Relaxed crystal structures

LaSbO4 (P2/c), relaxed in r2SCAN:
{"group": "P2/c", "cell": {"a": 5.389, "b": 5.773, "c": 5.488, "beta": 97.62}, "sites": [["La", "2e", 0, 0.784, 0.25], ["Sb", "2f", 0.5, 0.3338, 0.25], ["O", "4g", 0.2894, 0.4289, 0.5192], ["O", "4g", 0.2525, 0.1108, 0.1211]]}

LuSbO4 (I41md), relaxed in r2SCAN:
{"group": "I4_1md", "cell": {"a": 6.835, "c": 6.593}, "sites": [["Lu", "4a", 0, 0, 0], ["Sb", "4a", 0, 0, 0.5156], ["O", "8b", 0, 0.3096, 0.9808], ["O", "8b", 0, 0.3078, 0.5295]]}

LuPO4 (P4/nbm), relaxed in r2SCAN:
{"group": "P4/nbm", "origin": 2, "cell": {"a": 5.353, "c": 4.364}, "sites": [["Lu", "2a", 0.25, 0.25, 0], ["P", "2d", 0.75, 0.25, 0.5], ["O", "8m", 0.0924, 0.9076, 0.2718]]}

AlPO4 (P2/c), relaxed in r2SCAN:
{"group": "P2/c", "cell": {"a": 4.171, "b": 5.071, "c": 4.492, "beta": 93.02}, "sites": [["Al", "2e", 0, 0.8423, 0.25], ["P", "2f", 0.5, 0.3458, 0.25], ["O", "4g", 0.2844, 0.393, 0.5622], ["O", "4g", 0.2476, 0.1328, 0.0994]]}
